Relaxed structures from a DFT study of an ordered monolayer of the alcohol C8H18O (R-OH → RO* + H*, R = octyl, H* on a surface anion) on bare monoclinic HfO2(001)

They can include metastable forms, forms that only their symmetry keeps from distorting, and reference structures, such as a clean host or a free molecule. Many lattices were held, and may come from another functional. Learned potentials proposed many of the starting structures, and made any amorphous part.

A slab (8 C, 18 H, 8 Hf and 17 O atoms), relaxed in rev-vdW-DF2 with the first 6 atoms held:
51
Lattice="5.0895 0 0 0 5.1842 0 0 0 42" pbc="T T F"
O 4.043 3.686 1
O 1.29 1.035 1.263
Hf 2.806 4.949 1.895
Hf 0.106 2.399 2.099
O 1.55 3.67 2.667
O 3.633 1.3 2.998
O 3.94 3.97 3.565
O 0.858 1.609 4.018
Hf 2.491 2.795 4.457
Hf 4.746 0.211 4.835
O 1.261 4.184 5.271
O 3.166 1.274 5.737
O 3.627 3.808 6.129
O 0.409 0.934 6.739
Hf 2.088 4.95 7.064
Hf 4.35 2.405 7.514
O 0.882 3.548 7.919
O 2.768 1.305 8.384
O 3.207 3.962 8.69
O 5.046 1.758 9.513
Hf 1.729 2.77 9.801
Hf 3.812 0.199 10.03
O 0.554 4.425 10.595
O 2.374 1.221 10.932
H 1.213 5.118 10.914
O 3.05 3.778 11.214
H 4.524 2.855 12.331
C 3.528 3.321 12.483
H 2.846 2.535 12.848
H 4.26 0.08 13.109
H 1.781 0.309 13.167
C 3.637 4.439 13.511
C 2.295 4.983 14.001
H 1.649 4.134 14.299
H 4.206 4.035 14.371
H 0.651 1.905 14.788
H 3.149 1.572 14.907
C 2.445 0.763 15.18
C 1.124 1.376 15.64
H 0.422 0.568 15.92
H 2.918 0.233 16.031
H 1.953 3.172 16.522
H 4.527 3.417 16.478
C 1.281 2.342 16.816
C 5.046 2.917 17.317
H 4.385 2.088 17.629
H 1.792 1.824 17.651
H 0.774 4.749 18.176
C 0.13 3.903 18.471
H 4.253 4.317 18.802
H 0.601 3.416 19.341

A slab (8 C, 18 H, 8 Hf and 17 O atoms), relaxed in rev-vdW-DF2 with the first 6 atoms held:
51
Lattice="5.0895 0 0 0 5.1842 0 0 0 42" pbc="T T F"
O 4.043 3.686 1
O 1.29 1.035 1.263
Hf 2.806 4.949 1.895
Hf 0.106 2.399 2.099
O 1.55 3.67 2.667
O 3.633 1.3 2.998
O 3.939 3.97 3.565
O 0.859 1.607 4.016
Hf 2.491 2.795 4.458
Hf 4.745 0.211 4.836
O 1.256 4.18 5.274
O 3.165 1.275 5.738
O 3.624 3.81 6.131
O 0.41 0.938 6.735
Hf 2.084 4.948 7.066
Hf 4.346 2.404 7.516
O 0.873 3.557 7.93
O 2.762 1.303 8.385
O 3.202 3.953 8.693
O 5.042 1.751 9.501
Hf 1.713 2.769 9.81
Hf 3.797 0.202 10.024
O 0.531 4.419 10.629
O 2.347 1.202 10.936
H 1.196 5.13 10.902
O 3.043 3.765 11.181
H 4.833 2.354 12.277
C 3.227 3.736 12.599
H 3.732 4.676 12.904
H 3.441 1.65 13.123
C 4.075 2.549 13.058
H 2.237 3.735 13.096
H 1.151 1.232 13.993
H 0.386 3.653 14.284
C 4.793 2.787 14.385
C 0.495 1.555 14.827
H 4.881 0.718 15.002
H 4.066 3.062 15.174
H 2.704 0.134 15.692
H 2.075 2.579 15.891
C 1.343 1.771 16.079
C 2.076 0.507 16.526
H 1.337 4.893 16.728
H 0.701 2.131 16.907
H 4.267 4.189 17.427
H 3.708 1.483 17.552
C 2.949 0.709 17.765
C 3.634 4.608 18.227
H 2.891 3.839 18.496
H 2.325 1.113 18.585
H 4.276 4.779 19.106

A slab (8 C, 18 H, 8 Hf and 17 O atoms), relaxed in rev-vdW-DF2 with the first 6 atoms held:
51
Lattice="5.0895 0 0 0 5.1842 0 0 0 42" pbc="T T F"
O 4.043 3.686 1
O 1.29 1.035 1.263
Hf 2.806 4.949 1.895
Hf 0.106 2.399 2.099
O 1.55 3.67 2.667
O 3.633 1.3 2.998
O 3.94 3.971 3.564
O 0.856 1.612 4.021
Hf 2.492 2.797 4.457
Hf 4.748 0.208 4.836
O 1.266 4.191 5.263
O 3.166 1.275 5.743
O 3.627 3.804 6.129
O 0.403 0.92 6.745
Hf 2.092 4.955 7.065
Hf 4.324 2.381 7.513
O 0.884 3.531 7.9
O 2.781 1.269 8.397
O 3.211 3.942 8.687
O 5.039 1.758 9.514
Hf 1.638 2.894 9.807
Hf 3.894 0.138 10.009
O 0.533 4.419 10.511
H 1.622 0.496 11.028
O 2.326 1.22 10.995
O 3.039 3.792 11.224
H 4.034 2.395 12.386
C 3.534 3.378 12.5
H 4.313 4.096 12.82
H 1.645 2.617 13.208
H 1.342 5.101 13.163
C 2.451 3.284 13.566
C 1.878 4.631 14.007
H 2.709 0.135 14.258
H 2.901 2.777 14.442
H 4.902 1.131 14.803
H 0.12 3.807 14.971
C 0.939 4.512 15.209
C 0.349 0.666 15.655
H 1.172 1.362 15.906
H 1.485 4.056 16.059
H 3.473 2.425 16.513
H 3.635 5.084 16.58
C 4.491 0.548 16.85
C 3.969 1.896 17.349
H 4.826 2.532 17.639
H 5.01 0.03 17.68
H 2.12 1.162 18.246
C 2.999 1.77 18.522
H 2.634 2.755 18.854
H 3.481 1.283 19.385

A slab (16 C, 36 H, 24 Hf and 50 O atoms), relaxed in rev-vdW-DF2 with the first 18 atoms held:
126
Lattice="-10.179 5.1842 0 -5.0895 -5.1842 0 0 0 42" pbc="T T F"
O -11.226 -1.498 1
O -6.136 -1.498 1
O -11.226 3.686 1
O -13.978 1.035 1.263
O -8.889 1.035 1.263
O -3.799 1.035 1.263
Hf -12.462 -0.235 1.895
Hf -7.373 -0.235 1.895
Hf -2.283 -0.235 1.895
Hf -4.983 -2.785 2.099
Hf -10.072 2.399 2.099
Hf -4.983 2.399 2.099
O -8.629 -1.515 2.667
O -3.539 -1.515 2.667
O -8.629 3.67 2.667
O -6.546 -3.885 2.998
O -11.635 1.299 2.998
O -6.546 1.299 2.998
O -11.331 -1.223 3.579
O -6.247 -1.215 3.581
O -11.332 3.975 3.564
O -4.228 -3.572 4.004
O -9.311 1.599 4.009
O -4.221 1.596 3.997
Hf -2.613 -2.374 4.449
Hf -7.694 -2.395 4.465
Hf -7.695 2.801 4.473
Hf -5.44 -4.953 4.828
Hf -10.516 0.21 4.834
Hf -5.432 0.221 4.832
O -8.941 -1.04 5.308
O -3.852 -1.014 5.288
O -8.917 4.208 5.259
O -7.014 -3.903 5.728
O -12.088 1.297 5.733
O -7.003 1.279 5.746
O -1.481 -1.348 6.116
O -11.657 -1.357 6.178
O -6.56 -1.368 6.176
O -4.671 -4.215 6.722
O -9.747 0.958 6.691
O -4.636 0.986 6.694
Hf -13.205 -0.226 7.075
Hf -8.103 -0.247 7.086
Hf -3.006 -0.239 7.088
Hf -10.968 2.394 7.431
Hf -5.811 2.384 7.533
Hf -5.832 -2.774 7.557
O -9.335 3.547 7.849
O -4.198 -1.629 7.974
O -9.387 -1.511 8.03
O -7.337 -3.957 8.371
O -12.5 1.307 8.361
O -7.421 1.278 8.38
O -1.84 -1.283 8.726
O -12.122 -1.254 8.802
O -7.006 -1.257 8.78
O -10.156 1.645 9.368
O -5.037 1.631 9.37
O -5.075 -3.47 9.537
Hf -8.541 2.757 9.7
Hf -3.315 -2.462 9.819
Hf -8.595 -2.271 9.937
Hf -11.308 0.174 10.01
Hf -1.3 0.237 10.04
Hf -6.377 0.262 10.055
O -4.585 -0.803 10.623
O -9.531 4.37 10.622
O -10.02 -1.092 10.77
H -13.976 -0.074 10.886
H -3.936 -0.102 10.912
O -12.788 1.086 10.948
O -2.673 1.317 10.942
O -7.456 1.706 10.947
O -2.066 -1.394 11.218
O -7.392 -1.081 11.302
H -10.314 1.942 12.398
C -2.34 -1.369 12.636
C -7.729 -0.768 12.668
H -8.787 -0.457 12.686
H -5.689 -2.792 12.765
H -3.101 -2.139 12.853
H -2.773 -0.38 12.886
H -7.115 0.096 12.981
H -8.003 2.206 13.224
H -10.486 4.28 13.219
H -8.097 -2.8 13.298
C -10.754 2.12 13.4
H -11.613 1.43 13.485
C -11.279 3.554 13.481
C -7.485 -1.934 13.608
C -6.017 -2.338 13.72
H -5.4 -1.425 13.849
H -5.619 1.911 13.876
H -14.097 1.006 14.133
C -8.332 2.398 14.262
H -8.382 3.498 14.372
H -9.597 0.674 14.501
C -9.715 1.774 14.47
H -11.563 3.766 14.531
H -7.856 -1.619 14.603
H -6.356 -4.208 14.763
C -5.75 -3.291 14.886
C -5.846 2.183 14.925
C -4.276 -3.661 15.047
H -10.796 -1.905 14.987
H -3.682 -2.728 15.121
H -7.391 0.718 15.23
C -7.3 1.822 15.235
H -10.109 2.057 15.466
H -12.256 -0.111 15.607
H -3.824 1.714 15.644
H -6.104 -2.816 15.822
H -4.992 0.38 15.803
C -4.874 1.476 15.871
H -9.601 4.874 16.184
C -14.163 0.66 16.274
H -7.543 2.131 16.269
C -12.67 0.413 16.488
H -12.149 1.388 16.532
H -5.066 1.762 16.919
H -4.403 -4.03 17.172
C -12.365 -0.383 17.756
H -7.806 3.835 17.757
H -11.288 -0.591 17.856
H -12.685 0.169 18.655

A slab (16 C, 36 H, 24 Hf and 50 O atoms), relaxed in rev-vdW-DF2 with the first 18 atoms held:
126
Lattice="-10.179 5.1842 0 -5.0895 -5.1842 0 0 0 42" pbc="T T F"
O -11.226 -1.498 1
O -6.136 -1.498 1
O -11.226 3.686 1
O -13.978 1.035 1.263
O -8.889 1.035 1.263
O -3.799 1.035 1.263
Hf -12.462 -0.235 1.895
Hf -7.373 -0.235 1.895
Hf -2.283 -0.235 1.895
Hf -4.983 -2.785 2.099
Hf -10.072 2.399 2.099
Hf -4.983 2.399 2.099
O -8.629 -1.515 2.667
O -3.539 -1.515 2.667
O -8.629 3.67 2.667
O -6.546 -3.885 2.998
O -11.635 1.299 2.998
O -6.546 1.299 2.998
O -11.335 -1.209 3.567
O -6.243 -1.221 3.563
O -11.339 3.961 3.599
O -4.216 -3.597 4.003
O -9.31 1.593 3.998
O -4.215 1.602 3.982
Hf -7.7 -2.379 4.452
Hf -2.613 -2.388 4.482
Hf -7.695 2.796 4.458
Hf -5.421 -4.97 4.841
Hf -10.537 0.229 4.839
Hf -5.424 0.225 4.807
O -8.948 -1.009 5.293
O -3.834 -1 5.274
O -8.958 4.128 5.321
O -6.989 -3.895 5.726
O -6.998 1.284 5.725
O -12.107 1.281 5.762
O -11.657 -1.35 6.118
O -6.574 -1.357 6.126
O -1.493 -1.369 6.229
O -4.626 1.002 6.629
O -4.649 -4.226 6.698
O -9.733 1.032 6.708
Hf -13.201 -0.271 7.095
Hf -8.085 -0.211 7.061
Hf -3.039 -0.222 7.103
Hf -5.888 -2.81 7.457
Hf -5.791 2.419 7.489
Hf -10.942 2.396 7.566
O -4.274 -1.609 7.895
O -9.361 -1.475 7.977
O -9.396 3.619 8.054
O -7.448 -3.856 8.329
O -12.506 1.259 8.413
O -7.366 1.273 8.36
O -12.043 -1.289 8.676
O -6.95 -1.263 8.742
O -1.953 -1.226 8.922
O -4.96 1.615 9.264
O -5.082 -3.604 9.388
O -10.09 1.534 9.533
Hf -8.348 2.605 9.696
Hf -3.545 -2.339 9.791
Hf -8.588 -2.222 9.837
Hf -6.148 0.157 10.054
Hf -11.647 0.302 10.096
Hf -1.415 0.412 10.105
O -4.549 -0.903 10.669
O -10.315 -1.263 10.817
O -13.321 -0.853 10.839
O -7.074 1.741 10.942
O -7.785 -3.636 10.972
H -10.928 -2.028 11.042
O -12.601 1.759 11.029
O -7.628 -0.881 11.185
H -14.122 -0.534 11.346
O -0.563 -0.47 11.66
H -9.795 2.497 12.528
C -7.969 -0.598 12.565
H -9.065 -0.503 12.629
H -5.611 -2.374 12.685
H -1.939 -1.57 12.749
H -7.526 0.377 12.81
C -11.149 4.115 12.905
H -7.956 -2.627 13.333
H -7.434 2.343 13.35
C -10.12 3.108 13.395
C -7.472 -1.656 13.538
H -5.467 -0.825 13.519
H -13.574 -0.633 13.53
C -5.951 -1.821 13.579
H -1.11 -0.261 13.649
H -3.608 -3.331 14.082
H -10.623 2.401 14.079
C -8.904 3.707 14.11
C -7.827 2.649 14.336
H -5.183 1.707 14.405
H -7.826 -1.324 14.535
C -5.471 -2.529 14.845
H -3.471 -1.713 14.784
H -11.241 -1.238 14.815
H -8.305 1.748 14.773
H -5.956 -3.521 14.923
C -3.955 -2.7 14.923
H -9.236 4.131 15.078
C -6.66 3.055 15.233
C -5.649 1.916 15.389
H -3.094 0.817 15.538
H -11.824 1.044 15.52
H -5.817 -1.956 15.729
H -6.192 0.99 15.668
H -9.107 -2.08 16.167
H -11.663 2.667 16.209
H -7.039 3.353 16.229
C -3.495 -3.303 16.251
H -14.175 0.905 16.404
C -12.162 1.69 16.353
C -4.554 2.172 16.422
C -3.563 1.012 16.518
H -4.071 0.085 16.831
H -3.836 -2.655 17.082
H -2.757 1.216 17.24
H -5.019 2.349 17.409
H -10.631 0.93 17.721
C -11.721 1.081 17.683
H -12.2 0.102 17.846
H -12.001 1.732 18.527

A slab (16 C, 36 H, 24 Hf and 50 O atoms), relaxed in rev-vdW-DF2 with the first 18 atoms held:
126
Lattice="-10.179 5.1842 0 -5.0895 -5.1842 0 0 0 42" pbc="T T F"
O -11.226 -1.498 1
O -6.136 -1.498 1
O -11.226 3.686 1
O -13.978 1.035 1.263
O -8.889 1.035 1.263
O -3.799 1.035 1.263
Hf -12.462 -0.235 1.895
Hf -7.373 -0.235 1.895
Hf -2.283 -0.235 1.895
Hf -4.983 -2.785 2.099
Hf -10.072 2.399 2.099
Hf -4.983 2.399 2.099
O -8.629 -1.515 2.667
O -3.539 -1.515 2.667
O -8.629 3.67 2.667
O -6.546 -3.885 2.998
O -11.635 1.299 2.998
O -6.546 1.299 2.998
O -11.332 -1.223 3.581
O -6.247 -1.215 3.578
O -11.332 3.975 3.565
O -4.228 -3.571 4.006
O -9.311 1.599 4.01
O -4.22 1.594 3.997
Hf -2.612 -2.374 4.45
Hf -7.692 -2.396 4.464
Hf -7.696 2.801 4.474
Hf -5.439 -4.955 4.829
Hf -10.516 0.21 4.835
Hf -5.432 0.221 4.831
O -8.942 -1.043 5.307
O -3.85 -1.013 5.289
O -8.916 4.209 5.26
O -7.012 -3.903 5.728
O -12.087 1.297 5.734
O -7.001 1.28 5.744
O -1.479 -1.348 6.117
O -11.659 -1.355 6.182
O -6.558 -1.368 6.17
O -4.671 -4.217 6.726
O -9.747 0.958 6.69
O -4.634 0.985 6.694
Hf -13.205 -0.226 7.081
Hf -8.102 -0.248 7.084
Hf -3.004 -0.237 7.088
Hf -10.966 2.393 7.431
Hf -5.81 2.384 7.532
Hf -5.83 -2.771 7.554
O -9.328 3.541 7.85
O -4.195 -1.631 7.973
O -9.391 -1.51 8.031
O -7.335 -3.954 8.372
O -12.498 1.307 8.364
O -7.421 1.282 8.377
O -1.838 -1.281 8.725
O -12.114 -1.257 8.818
O -7.015 -1.248 8.759
O -10.154 1.643 9.364
O -5.037 1.63 9.369
O -5.077 -3.466 9.546
Hf -8.534 2.745 9.702
Hf -3.31 -2.467 9.818
Hf -8.589 -2.28 9.935
Hf -11.29 0.167 10.021
Hf -1.298 0.233 10.04
Hf -6.371 0.255 10.048
O -4.569 -0.797 10.62
O -9.524 4.37 10.609
O -9.984 -1.082 10.786
H -13.968 -0.076 10.877
H -3.917 -0.086 10.889
O -2.696 1.29 10.935
O -12.776 1.082 10.952
O -7.466 1.672 10.954
O -2.059 -1.403 11.216
O -7.3 -1.167 11.267
H -10.176 2.168 12.23
H -5.621 -2.541 12.451
C -2.311 -1.4 12.636
C -7.216 -1.143 12.699
H -2.999 -2.234 12.864
H -2.819 -0.451 12.898
H -6.756 -0.179 12.999
H -7.881 2.962 12.984
H -8.241 -1.149 13.109
C -6.371 -2.306 13.228
H -10.508 4.44 13.192
H -6.998 -3.206 13.346
C -10.538 2.262 13.273
H -11.3 1.471 13.405
C -11.21 3.625 13.446
H -10.561 -1.832 13.563
C -8.178 2.958 14.049
H -4.175 -3.53 14.144
H -9.017 0.975 14.083
C -9.369 2.012 14.228
H -8.463 3.995 14.31
H -4.995 -1.094 14.363
C -5.635 -1.984 14.528
H -11.478 3.765 14.512
C -10.809 -1.807 14.641
H -6.739 1.475 14.675
H -11.027 -0.75 14.88
C -6.972 2.537 14.89
C -4.763 -3.148 15.003
H -4.222 1.878 15.172
H -5.406 -3.99 15.322
H -6.349 -1.702 15.325
H -8.74 -1.628 15.346
H -9.734 2.071 15.273
C -9.614 -2.286 15.468
H -12.418 1.045 15.537
H -3.251 -1.856 15.844
H -7.234 2.576 15.966
C -3.801 -2.773 16.131
H -9.862 -2.311 16.542
C -12.972 1.31 16.459
H -13.51 0.39 16.763
H -4.375 -2.509 17.04
H -10.349 0.371 16.956
H -11.449 2.624 17.244
C -11.975 1.7 17.55
C -10.953 0.603 17.848
H -11.453 -0.329 18.161
H -12.527 1.957 18.472
H -10.262 0.899 18.652
